Relaxed point defects in InScO6Sr4Se2Cu2 (P21/m)

Each is one defect in a periodic cell, named by the atoms that it adds and removes. Nearby atoms may have rearranged, and its site needn't be the most stable one. Unless it was free, the lattice is the bulk crystal's, which may come from another functional.

Cu in place of one O atom (Cu17In8O47Sc8Se16Sr32, charge +3), loosely relaxed in r2SCAN:
128
Lattice="-11.6433 0 -0.0062 -5.8217 11.5784 -0.0031 0.0192 0 -15.7308" pbc="T T T"
Cu -7.257 0 -15.727
Cu -4.47 0.09 -15.722
Cu -1.533 2.789 -15.712
Cu -10.078 2.892 -15.731
Cu -13.159 5.731 -15.734
Cu -10.215 8.603 -15.653
Cu -15.939 8.757 -15.736
Cu -7.156 8.825 -15.67
Cu -15.933 11.52 -15.733
Se -11.63 1.417 -14.297
Se -2.975 4.306 -14.269
Cu -10.281 5.92 -14.257
Se -5.763 7.253 -14.291
Se -8.746 10.193 -14.288
Se -5.865 1.473 -14.155
Se -8.656 4.331 -14.167
Se -11.898 7.403 -14.221
Se -14.541 10.176 -14.163
Sr -11.922 4.099 -12.868
Sr -8.449 7.508 -12.865
Sr -8.749 1.455 -12.758
Sr -5.779 4.367 -12.771
Sr -14.62 7.255 -12.764
Sr -11.653 10.163 -12.762
Sr -2.934 1.401 -12.743
Sr -5.798 10.204 -12.745
O -10.085 8.536 -11.36
O -4.36 2.927 -11.292
O -10.266 3.156 -11.342
O -15.983 8.724 -11.296
O -10.143 0.069 -11.23
O -1.547 2.848 -11.189
O -12.978 5.682 -11.229
O -4.354 5.772 -11.188
O -7.471 5.897 -11.227
O -7.226 8.783 -11.206
O -10.19 11.488 -11.219
O -7.305 0.009 -11.119
O -7.3 2.932 -11.072
O -13.12 8.719 -11.081
In -11.67 7.259 -10.97
O -7.3 11.576 -11.008
In -5.798 1.435 -10.87
Sc -8.662 4.295 -10.872
In -5.829 7.25 -10.882
Sc -14.57 10.144 -10.859
In -11.631 1.492 -10.84
Sc -2.917 4.323 -10.844
Sc -8.722 10.121 -10.822
Sr -11.554 10.083 -9.171
Sr -5.757 10.057 -9.155
Sr -8.812 1.358 -9.13
Sr -2.978 1.5 -9.136
Sr -5.663 4.225 -9.129
Sr -11.59 4.3 -9.095
Sr -14.706 7.337 -9.135
Sr -8.742 7.284 -9.086
O -9.006 4.536 -8.971
O -3.051 4.24 -8.889
O -11.289 7.083 -8.943
O -8.96 9.949 -8.885
O -14.773 10.094 -8.897
O -5.547 1.584 -8.803
O -11.33 1.678 -8.799
O -5.641 7.415 -8.816
O -6.095 4.579 -6.885
O -11.837 10.179 -6.861
O -8.498 1.222 -6.81
O -2.667 1.283 -6.786
O -11.846 4.543 -6.806
O -14.299 7.141 -6.803
O -6.058 10.295 -6.843
O -8.586 7.131 -6.731
Sr -8.652 4.47 -6.55
Sr -11.705 1.347 -6.478
Sr -5.878 1.314 -6.468
Sr -2.744 4.409 -6.472
Sr -11.665 7.146 -6.537
Sr -5.914 7.177 -6.455
Sr -14.435 10.137 -6.495
Sr -8.625 10.163 -6.485
Sc -8.702 1.407 -4.862
Sc -2.876 1.428 -4.825
In -5.799 4.335 -4.837
Sc -14.511 7.224 -4.827
Sc -8.712 7.231 -4.76
In -11.631 10.093 -4.772
In -5.814 10.123 -4.769
In -11.623 4.333 -4.744
O -10.136 2.85 -4.607
O -4.322 2.869 -4.604
O -15.97 8.649 -4.587
O -10.149 0.007 -4.483
O -4.331 0.002 -4.527
O -7.247 2.826 -4.523
O -4.317 5.794 -4.516
O -10.15 8.648 -4.477
O -1.454 2.859 -4.432
O -10.131 5.783 -4.446
O -7.265 5.804 -4.37
O -13.105 8.644 -4.412
O -7.277 8.653 -4.414
O -13.1 11.574 -4.381
O -1.465 0.013 -4.338
O -13.109 5.797 -4.345
Sr -8.646 4.245 -3.078
Sr -5.792 1.426 -2.972
Sr -14.552 10.125 -2.958
Sr -11.621 1.428 -2.936
Sr -2.924 4.326 -2.944
Sr -11.634 7.222 -2.915
Sr -5.779 7.229 -2.932
Sr -8.726 10.139 -2.92
Se -5.779 10.141 -1.453
Se -8.726 1.445 -1.42
Se -2.952 1.421 -1.447
Se -11.698 4.276 -1.407
Se -5.804 4.324 -1.437
Se -14.553 7.239 -1.427
Se -8.666 7.318 -1.386
Se -11.618 10.123 -1.397
Cu -9.785 5.396 -0.709
Cu -7.103 2.723 -0.121
Cu -13.321 8.922 -0.114
Cu -4.407 2.812 -0.003
Cu -7.239 5.711 -0.015
Cu -4.358 5.789 -0.008
Cu -7.286 11.57 -0.015

Cu in place of one O atom (Cu17In8O47Sc8Se16Sr32, charge -1), relaxed in r2SCAN:
128
Lattice="-11.6433 0 -0.0062 -5.8217 11.5784 -0.0031 0.0192 0 -15.7308" pbc="T T T"
Cu -7.296 2.825 -15.729
Cu -4.304 2.843 -15.729
Se -11.63 1.433 -14.319
Se -5.785 1.425 -14.291
Se -8.73 4.318 -14.309
Se -2.857 4.293 -14.276
Se -11.606 7.223 -14.346
Se -5.8 7.262 -14.306
Se -8.676 10.15 -14.269
Se -14.546 10.16 -14.285
Sr -5.805 4.309 -12.883
Sr -14.517 7.243 -12.898
Sr -8.689 7.248 -12.858
Sr -11.59 10.16 -12.861
Sr -8.86 1.434 -12.733
Sr -2.77 1.412 -12.676
Sr -11.622 4.2 -12.747
Sr -5.826 10.234 -12.689
O -4.305 5.758 -11.467
O -10.126 8.707 -11.473
O -13.069 8.714 -11.395
O -7.312 2.901 -11.341
O -4.342 2.932 -11.272
O -7.266 5.742 -11.35
O -13.083 5.768 -11.296
O -10.135 5.768 -11.298
O -15.939 8.675 -11.317
O -13.107 11.56 -11.277
O -10.162 2.911 -11.173
O -7.28 11.539 -11.16
O -10.151 11.561 -11.171
O -1.469 2.911 -11.107
In -5.781 7.18 -11.063
In -11.606 7.258 -11.098
O -7.269 8.675 -11.136
O -15.978 11.535 -11.116
In -5.824 1.452 -11.026
Sc -8.711 4.339 -10.954
Sc -2.897 4.378 -10.957
Sc -14.502 10.117 -10.947
Sc -8.734 10.105 -10.786
In -11.666 1.396 -10.24
Sr -8.504 1.592 -9.252
Sr -11.589 4.569 -9.299
Sr -5.519 9.738 -9.253
Sr -3.249 1.754 -9.182
Sr -5.814 4.434 -9.215
Sr -14.527 7.194 -9.223
Sr -8.799 7.193 -9.246
Sr -11.68 9.971 -9.25
O -8.65 4.4 -8.965
O -3.041 4.502 -8.968
O -11.607 7.183 -8.964
O -14.411 9.895 -8.98
O -5.912 1.619 -8.905
O -5.606 7.068 -8.943
O -9.2 9.635 -8.934
Cu -1.305 0.055 -7.942
O -11.653 4.395 -6.881
O -5.263 9.55 -6.943
O -11.685 9.871 -6.869
O -8.768 1.727 -6.835
O -3.374 2.021 -6.829
O -5.963 4.359 -6.815
O -14.366 7.239 -6.769
O -8.689 7.152 -6.793
Sr -9.046 9.858 -6.592
Sr -14.495 9.958 -6.569
Sr -5.834 1.682 -6.514
Sr -11.366 1.832 -6.489
Sr -8.624 4.412 -6.543
Sr -2.851 4.444 -6.531
Sr -5.802 7.169 -6.533
Sr -11.699 7.252 -6.548
Sc -2.928 1.505 -4.976
In -5.829 10.17 -5.047
Sc -8.709 1.489 -4.854
Sc -8.708 7.233 -4.802
Sc -14.539 7.272 -4.774
In -11.666 10.151 -4.786
In -11.627 4.415 -4.744
In -5.797 4.365 -4.703
O -4.346 0.045 -4.633
O -10.187 0.077 -4.643
O -1.469 2.915 -4.583
O -7.289 8.705 -4.569
O -7.302 0.057 -4.537
O -1.464 0.066 -4.519
O -4.319 5.83 -4.514
O -10.162 8.671 -4.472
O -10.159 2.917 -4.446
O -7.287 2.9 -4.43
O -10.142 5.837 -4.426
O -7.275 5.839 -4.39
O -13.102 5.855 -4.397
O -15.975 8.694 -4.375
O -13.125 8.698 -4.386
O -4.341 2.888 -4.291
Sr -11.669 1.432 -3
Sr -14.602 10.173 -2.961
Sr -8.686 10.191 -3.027
Sr -5.804 1.453 -2.919
Sr -8.717 4.363 -2.893
Sr -2.896 4.352 -2.902
Sr -11.629 7.29 -2.887
Sr -5.807 7.318 -2.925
Se -8.753 1.454 -1.505
Se -2.882 1.456 -1.49
Se -11.63 4.35 -1.484
Se -8.714 7.301 -1.46
Se -11.624 10.197 -1.461
Se -5.822 10.176 -1.49
Se -5.823 4.357 -1.391
Se -14.547 7.276 -1.415
Cu -10.186 0 -0.012
Cu -7.339 0.042 -0.003
Cu -4.27 0.019 -0.005
Cu -13.074 2.894 -0.017
Cu -10.215 2.873 -0.015
Cu -13.107 5.746 -0.009
Cu -10.145 5.79 -0.014
Cu -7.32 5.829 -0.006
Cu -4.298 5.768 -0.002
Cu -16.047 8.766 -0.013
Cu -13.05 8.764 -0.007
Cu -10.157 8.757 -0.01
Cu -7.228 8.756 -0.006
Cu -7.288 11.575 -0.014

Cu in place of one O atom (Cu17In8O47Sc8Se16Sr32, charge -3), loosely relaxed in r2SCAN:
128
Lattice="-11.6433 0 -0.0062 -5.8217 11.5784 -0.0031 0.0192 0 -15.7308" pbc="T T T"
Cu -7.276 0.065 -15.726
Cu -13.125 8.595 -15.731
Cu -7.313 8.606 -15.732
Cu -15.922 8.693 -15.732
Cu -15.997 11.576 -15.735
Se -11.591 1.477 -14.301
Se -5.815 1.47 -14.305
Se -8.742 4.313 -14.258
Se -11.642 7.187 -14.263
Se -5.769 7.225 -14.335
Se -14.532 10.149 -14.28
Se -8.684 10.153 -14.345
Se -2.849 4.327 -14.236
Sr -5.821 4.316 -12.864
Sr -8.72 7.221 -12.876
Sr -11.607 10.155 -12.889
Sr -14.52 7.195 -12.766
Sr -2.721 1.437 -12.746
Sr -8.819 1.47 -12.664
Sr -11.616 4.245 -12.651
Sr -5.773 10.263 -12.735
O -4.319 2.879 -11.496
O -7.293 5.752 -11.493
O -10.114 8.745 -11.495
O -13.073 8.716 -11.389
O -4.358 5.722 -11.256
O -10.158 5.778 -11.251
O -15.965 8.692 -11.306
O -7.264 8.709 -11.32
O -13.079 11.547 -11.306
O -10.116 11.557 -11.323
O -10.134 2.921 -11.207
O -7.237 11.55 -11.199
O -13.089 2.914 -11.139
O -7.263 2.926 -11.108
O -13.138 5.798 -11.107
In -5.826 7.202 -11.07
O -15.95 11.556 -11.098
In -5.767 1.444 -11.041
In -11.587 7.308 -11.007
Sc -8.689 10.141 -10.973
Sc -2.953 4.26 -10.862
Sc -14.511 10.098 -10.929
Sc -8.715 4.378 -10.794
In -11.564 1.528 -10.209
Sr -5.855 9.903 -9.273
Sr -3.102 1.395 -9.198
Sr -5.819 4.434 -9.244
Sr -8.694 7.33 -9.227
Sr -11.494 10.083 -9.214
Sr -8.317 1.16 -9.149
Sr -11.867 4.812 -9.142
O -3.318 3.901 -8.968
Sr -14.673 7.318 -9.049
O -5.843 7.309 -8.964
O -11.167 7.575 -8.965
O -14.403 9.994 -8.953
O -8.783 10.048 -8.985
O -5.681 1.295 -8.918
O -8.303 4.886 -8.936
Cu -10.352 2.801 -7.865
O -13.241 5.983 -7.756
O -5.81 4.576 -6.855
O -8.106 0.911 -6.814
O -2.9 1.098 -6.772
O -8.661 7.315 -6.761
O -11.506 10.137 -6.799
O -6.08 10.061 -6.849
O -15.195 7.676 -6.702
Sr -3.033 4.502 -6.642
Sr -8.422 4.581 -6.596
Sr -5.945 7.241 -6.568
Sr -11.67 7.335 -6.596
Sr -5.707 1.23 -6.509
Sr -8.77 10.042 -6.544
Sr -14.473 10.085 -6.509
Sr -11.936 1.021 -6.45
In -11.582 4.172 -5.486
Sc -8.672 1.382 -4.981
Sc -14.671 7.256 -4.855
Sc -2.918 1.377 -4.793
In -5.8 4.32 -4.767
Sc -8.771 7.204 -4.781
In -5.824 10.009 -4.72
In -11.651 10.096 -4.683
O -15.974 11.512 -4.714
O -7.266 2.831 -4.564
O -1.446 2.766 -4.55
O -10.197 5.734 -4.618
O -13.188 5.782 -4.632
O -13.172 8.647 -4.585
O -10.131 2.761 -4.493
O -4.336 2.824 -4.536
O -7.332 5.763 -4.433
O -4.371 5.787 -4.371
O -10.196 8.611 -4.366
O -7.329 8.599 -4.36
O -7.289 11.519 -4.378
O -13.115 11.56 -4.255
O -10.174 11.556 -4.345
O -4.382 8.632 -4.119
Sr -8.841 4.257 -3.059
Sr -2.786 4.311 -3.075
Sr -11.714 7.036 -3.081
Sr -11.601 1.477 -3.012
Sr -5.839 1.442 -2.899
Sr -14.556 10.112 -2.866
Sr -8.741 10.079 -2.858
Sr -5.858 7.152 -2.837
Se -8.757 1.428 -1.479
Se -2.901 1.443 -1.476
Se -11.653 4.289 -1.476
Se -5.828 4.28 -1.433
Se -8.788 7.145 -1.44
Se -14.534 7.157 -1.442
Se -11.668 10.076 -1.396
Se -5.829 10.114 -1.418
Cu -4.371 0.039 -0.006
Cu -1.391 0.056 -0.009
Cu -10.162 2.906 -0.009
Cu -7.381 2.888 -0.005
Cu -4.265 2.901 -0.004
Cu -1.469 2.885 -0.005
Cu -13.062 5.719 -0.007
Cu -10.264 5.703 -0.004
Cu -7.312 5.719 -0.004
Cu -4.328 5.681 -0.006
Cu -10.204 8.617 -0.006

Cu in place of one O atom (Cu17In8O47Sc8Se16Sr32, charge -2, atomic moments summing to 0.5 μB), relaxed in r2SCAN:
128
Lattice="-11.6433 0 -0.0062 -5.8217 11.5784 -0.0031 0.0192 0 -15.7308" pbc="T T T"
Cu -7.29 0.079 -15.728
Cu -4.24 2.9 -15.731
Cu -13.035 5.712 -15.736
Cu -10.236 5.702 -15.732
Cu -13.139 8.602 -15.728
Cu -10.162 8.627 -15.734
Cu -7.309 8.606 -15.732
Cu -15.894 8.682 -15.737
Cu -15.996 11.576 -15.734
Se -11.588 1.481 -14.298
Se -5.8 1.47 -14.312
Se -8.724 4.324 -14.26
Se -11.629 7.204 -14.265
Se -5.756 7.239 -14.33
Se -14.536 10.161 -14.27
Se -8.659 10.173 -14.335
Se -2.845 4.334 -14.235
Sr -5.809 4.332 -12.859
Sr -8.691 7.252 -12.877
Sr -11.595 10.189 -12.886
Sr -14.52 7.221 -12.754
Sr -8.807 1.477 -12.684
Sr -2.715 1.45 -12.727
Sr -11.626 4.266 -12.683
Sr -5.76 10.287 -12.701
O -4.309 2.89 -11.502
O -10.088 8.774 -11.503
O -7.288 5.778 -11.441
O -13.066 8.756 -11.396
O -7.259 0.002 -11.304
O -4.273 0.002 -11.288
O -4.347 5.735 -11.271
O -10.159 5.803 -11.289
O -15.957 8.724 -11.262
O -7.238 8.74 -11.314
O -10.137 2.933 -11.212
O -1.382 0.017 -11.076
O -13.071 2.934 -11.112
O -7.261 2.938 -11.141
O -13.133 5.827 -11.107
In -5.804 7.219 -11.058
In -11.575 7.35 -11.063
O -10.124 0.022 -11.024
In -5.762 1.462 -11.036
Sc -2.952 4.278 -10.856
Sc -8.719 4.386 -10.864
Sc -14.5 10.131 -10.902
Sc -8.677 10.155 -10.942
In -11.563 1.569 -10.226
Sr -8.367 1.273 -9.186
Sr -3.127 1.421 -9.177
Sr -5.853 4.442 -9.244
Sr -11.764 4.902 -9.228
Sr -8.695 7.295 -9.226
Sr -5.87 9.893 -9.245
Sr -11.53 10.092 -9.213
O -3.399 3.915 -8.98
Sr -14.593 7.302 -9.044
O -5.86 7.289 -8.951
O -11.187 7.56 -8.993
O -8.771 10.004 -8.964
O -5.718 1.316 -8.909
O -8.465 4.733 -8.943
O -14.313 10.038 -8.935
Cu -10.703 2.815 -7.86
O -13.177 5.891 -7.749
O -5.872 4.545 -6.858
O -8.266 1.093 -6.813
O -2.895 1.07 -6.77
O -8.62 7.277 -6.777
O -11.585 10.146 -6.798
O -6.065 10.056 -6.825
Sr -3.02 4.431 -6.665
O -15.124 7.701 -6.726
Sr -8.437 4.485 -6.576
Sr -5.917 7.24 -6.558
Sr -11.667 7.333 -6.607
Sr -5.776 1.239 -6.5
Sr -8.761 10.012 -6.536
Sr -14.443 10.123 -6.511
Sr -11.944 0.955 -6.371
In -11.58 4.143 -5.478
Sc -8.702 1.382 -4.904
Sc -14.639 7.234 -4.887
Sc -2.933 1.359 -4.795
In -5.804 4.304 -4.767
Sc -8.759 7.172 -4.804
O -13.137 5.727 -4.693
O -10.199 5.695 -4.697
In -5.821 9.979 -4.681
In -11.646 10.077 -4.679
O -1.434 2.75 -4.609
O -4.343 2.806 -4.554
O -13.15 8.612 -4.552
O -15.994 11.504 -4.643
O -10.149 2.766 -4.483
O -7.276 2.819 -4.523
O -7.33 5.741 -4.427
O -4.348 5.763 -4.432
O -10.187 8.585 -4.414
O -7.327 8.569 -4.362
O -10.177 11.538 -4.35
O -7.299 11.499 -4.375
O -13.123 11.541 -4.313
O -4.365 8.596 -4.153
Sr -2.779 4.298 -3.103
Sr -11.703 7.019 -3.1
Sr -11.617 1.46 -2.98
Sr -8.832 4.255 -3.039
Sr -5.84 1.421 -2.899
Sr -5.84 7.128 -2.853
Sr -14.551 10.081 -2.877
Sr -8.743 10.056 -2.865
Se -8.759 1.416 -1.49
Se -2.901 1.445 -1.491
Se -11.646 4.283 -1.475
Se -14.519 7.142 -1.453
Se -5.813 4.266 -1.442
Se -8.779 7.136 -1.437
Se -11.667 10.068 -1.393
Se -5.824 10.101 -1.419
Cu -4.352 0.028 -0.007
Cu -1.399 0.078 -0.009
Cu -10.149 2.903 -0.007
Cu -7.378 2.888 -0.005
Cu -1.478 2.889 -0.004
Cu -7.266 5.716 -0.005
Cu -4.327 5.692 -0.007

Cu in place of one Se atom (Cu17In8O48Sc8Se15Sr32, charge +1), relaxed in r2SCAN:
128
Lattice="-11.6433 0 -0.0062 -5.8217 11.5784 -0.0031 0.0192 0 -15.7308" pbc="T T T"
Cu -4.38 0.009 -15.73
Cu -10.162 2.894 -15.723
Cu -7.268 2.899 -15.718
Cu -10.169 5.786 -15.713
Cu -7.269 5.788 -15.722
Cu -4.295 5.859 -15.731
Cu -16.012 11.512 -15.736
Cu -8.72 4.341 -14.477
Se -11.608 1.455 -14.296
Se -5.846 1.461 -14.284
Se -2.884 4.341 -14.298
Se -11.605 7.23 -14.291
Se -5.843 7.232 -14.29
Se -14.522 10.097 -14.292
Se -8.704 10.16 -14.286
Sr -8.714 1.41 -12.805
Sr -2.884 1.45 -12.791
Sr -11.661 4.341 -12.807
Sr -5.783 4.342 -12.805
Sr -14.529 7.232 -12.798
Sr -8.713 7.27 -12.803
Sr -11.631 10.128 -12.793
Sr -5.81 10.133 -12.788
O -10.14 2.923 -11.39
O -10.141 5.757 -11.382
O -4.326 2.915 -11.318
O -7.295 5.762 -11.252
O -4.326 5.766 -11.32
O -15.979 8.697 -11.328
O -10.151 8.712 -11.314
O -15.974 11.547 -11.313
O -10.155 11.563 -11.321
O -7.294 2.919 -11.249
O -1.463 2.914 -11.181
O -13.106 5.768 -11.181
O -13.102 8.694 -11.182
O -7.287 8.71 -11.168
O -13.11 11.551 -11.174
O -7.279 11.566 -11.177
In -5.81 1.455 -10.951
In -5.81 7.226 -10.95
In -11.609 1.457 -10.939
Sc -8.733 4.34 -10.899
Sc -2.91 4.34 -10.888
In -11.61 7.226 -10.94
Sc -14.555 10.116 -10.888
Sc -8.733 10.143 -10.885
Sr -8.804 1.443 -9.194
Sr -3.014 1.465 -9.194
Sr -11.549 4.338 -9.202
Sr -5.723 4.337 -9.203
Sr -14.657 7.228 -9.2
Sr -8.808 7.252 -9.196
Sr -11.55 10.131 -9.217
Sr -5.728 10.12 -9.214
O -11.353 1.494 -8.861
O -5.592 1.474 -8.863
O -8.916 4.342 -8.932
O -3.114 4.342 -8.917
O -11.356 7.19 -8.86
O -5.591 7.201 -8.863
O -14.756 10.11 -8.92
O -8.935 10.154 -8.916
O -11.878 4.347 -6.865
O -6.065 4.349 -6.863
O -11.887 10.129 -6.878
O -6.064 10.145 -6.874
O -8.515 1.442 -6.8
O -2.697 1.477 -6.8
O -14.341 7.199 -6.806
O -8.513 7.233 -6.802
Sr -11.719 1.456 -6.526
Sr -5.899 1.451 -6.516
Sr -8.625 4.337 -6.525
Sr -2.797 4.337 -6.527
Sr -11.72 7.234 -6.524
Sr -5.897 7.235 -6.517
Sr -14.448 10.111 -6.53
Sr -8.627 10.141 -6.527
Sc -8.712 1.448 -4.83
Sc -2.892 1.457 -4.828
In -11.642 4.343 -4.783
In -5.828 4.343 -4.782
Sc -14.536 7.229 -4.834
Sc -8.712 7.237 -4.832
In -11.645 10.13 -4.795
In -5.823 10.132 -4.792
O -4.338 0.023 -4.559
O -15.982 8.662 -4.561
O -10.158 0.021 -4.524
O -10.159 2.874 -4.525
O -4.341 2.88 -4.514
O -10.157 5.809 -4.53
O -4.342 5.806 -4.515
O -10.157 8.663 -4.526
O -7.294 0.024 -4.394
O -1.474 0.026 -4.412
O -7.296 2.873 -4.39
O -1.471 2.877 -4.381
O -13.116 5.807 -4.387
O -7.296 5.813 -4.386
O -13.118 8.66 -4.419
O -7.294 8.662 -4.395
Sr -11.636 1.444 -2.933
Sr -5.813 1.448 -2.932
Sr -8.735 4.341 -2.919
Sr -2.917 4.343 -2.917
Sr -11.635 7.239 -2.938
Sr -5.813 7.24 -2.931
Sr -14.557 10.128 -2.939
Sr -8.733 10.134 -2.937
Se -2.927 1.421 -1.471
Se -14.56 7.264 -1.478
Se -11.629 10.134 -1.485
Se -5.811 10.132 -1.474
Se -8.732 1.456 -1.376
Se -11.619 4.341 -1.374
Se -5.832 4.347 -1.364
Se -8.746 7.22 -1.381
Cu -1.441 0.002 -0.009
Cu -4.318 2.832 -0.003
Cu -1.507 2.829 -0.01
Cu -13.149 5.852 -0.013
Cu -13.063 8.679 -0.019
Cu -7.255 8.746 -0.011
Cu -4.383 8.682 -0.004
Cu -10.214 8.759 -0.009
Cu -13.067 11.503 -0.013

Cu in place of one Se atom (Cu17In8O48Sc8Se15Sr32, charge -1), loosely relaxed in r2SCAN:
128
Lattice="-11.6433 0 -0.0062 -5.8217 11.5784 -0.0031 0.0192 0 -15.7308" pbc="T T T"
Cu -10.373 0.194 -15.722
Cu -4.411 2.922 -15.731
Cu -4.234 5.727 -15.728
Cu -10.173 5.821 -15.734
Cu -10.06 8.752 -15.729
Cu -10.223 11.544 -15.735
Se -5.801 7.168 -14.358
Se -11.63 7.309 -14.361
Se -5.816 1.445 -14.27
Se -8.805 4.25 -14.343
Se -2.777 4.244 -14.333
Se -14.617 10.225 -14.338
Se -8.582 10.229 -14.348
Cu -11.682 1.435 -14.006
Sr -2.941 1.446 -12.778
Sr -5.815 4.332 -12.805
Sr -11.614 4.371 -12.784
Sr -14.53 7.235 -12.836
Sr -8.705 7.237 -12.831
Sr -11.628 10.142 -12.809
Sr -5.786 10.091 -12.787
Sr -8.699 1.446 -12.745
In -11.665 1.441 -11.375
O -4.342 5.783 -11.409
O -10.159 8.685 -11.417
O -4.328 2.93 -11.325
O -13.113 5.781 -11.272
O -10.142 5.783 -11.33
O -7.272 5.78 -11.29
O -15.962 8.688 -11.339
O -13.091 8.696 -11.307
O -7.286 8.697 -11.268
O -10.151 11.539 -11.322
O -7.269 2.919 -11.166
O -10.095 2.953 -11.173
O -15.917 11.516 -11.153
O -13.091 11.554 -11.163
In -5.781 1.447 -10.874
O -1.51 2.96 -10.937
Sc -8.703 4.382 -10.87
Sc -2.933 4.388 -10.868
In -11.628 7.229 -10.946
In -5.805 7.244 -10.933
Sc -14.521 10.088 -10.868
Sc -8.754 10.084 -10.86
O -7.34 11.523 -10.903
Sr -8.93 1.459 -9.282
Sr -11.551 4.07 -9.266
Sr -5.725 10.399 -9.26
Sr -2.848 1.467 -9.246
Sr -5.748 4.391 -9.182
Sr -14.663 7.23 -9.17
Sr -8.855 7.244 -9.168
Sr -11.577 10.066 -9.186
O -11.42 1.461 -8.938
O -8.858 4.451 -8.9
O -3.175 4.528 -8.903
O -5.592 7.057 -8.862
O -11.431 7.427 -8.869
O -9.011 9.902 -8.903
O -14.66 9.977 -8.9
O -5.473 1.473 -8.822
O -11.894 4.251 -6.897
O -6.073 10.243 -6.895
O -8.556 1.444 -6.836
O -2.65 1.433 -6.812
O -6.072 4.383 -6.845
O -14.334 7.232 -6.79
O -8.521 7.223 -6.788
O -11.885 10.133 -6.848
Sr -11.705 1.44 -6.574
Sr -5.894 1.431 -6.531
Sr -8.625 4.363 -6.526
Sr -2.811 4.367 -6.538
Sr -5.911 7.192 -6.527
Sr -11.73 7.257 -6.529
Sr -14.441 10.116 -6.526
Sr -8.633 10.116 -6.547
Sc -8.72 1.447 -4.861
Sc -2.876 1.444 -4.848
In -11.649 4.326 -4.817
In -5.825 4.339 -4.769
Sc -14.541 7.237 -4.823
Sc -8.72 7.234 -4.821
In -11.645 10.136 -4.769
In -5.828 10.149 -4.816
O -4.333 0.023 -4.551
O -4.332 2.874 -4.569
O -10.171 5.805 -4.581
O -15.989 8.672 -4.591
O -10.153 0.02 -4.532
O -10.151 2.877 -4.535
O -4.345 5.814 -4.53
O -10.164 8.661 -4.536
O -7.298 0.028 -4.414
O -1.476 0.023 -4.369
O -7.297 2.868 -4.423
O -1.476 2.871 -4.385
O -13.117 5.804 -4.437
O -7.302 5.811 -4.388
O -13.119 8.662 -4.406
O -7.292 8.667 -4.445
Sr -11.629 1.449 -2.935
Sr -5.815 1.45 -2.943
Sr -8.747 4.322 -2.929
Sr -2.902 4.326 -2.927
Sr -11.64 7.228 -2.938
Sr -5.819 7.248 -2.936
Sr -8.722 10.144 -2.929
Sr -14.568 10.153 -2.934
Se -11.63 4.362 -1.468
Se -5.808 4.365 -1.469
Se -14.562 7.236 -1.494
Se -8.745 7.237 -1.489
Se -11.635 10.109 -1.472
Se -5.797 10.105 -1.467
Se -8.707 1.451 -1.438
Se -2.963 1.452 -1.437
Cu -1.237 0.214 -0.065
Cu -12.91 2.707 -0.016
Cu -10.429 2.668 -0.004
Cu -7.221 2.916 -0.012
Cu -7.381 5.736 -0.006
Cu -13.095 5.826 -0.016
Cu -7.271 8.638 -0.014
Cu -4.36 8.649 -0.005
Cu -13.207 8.741 -0.011
Cu -13.039 11.56 -0.016
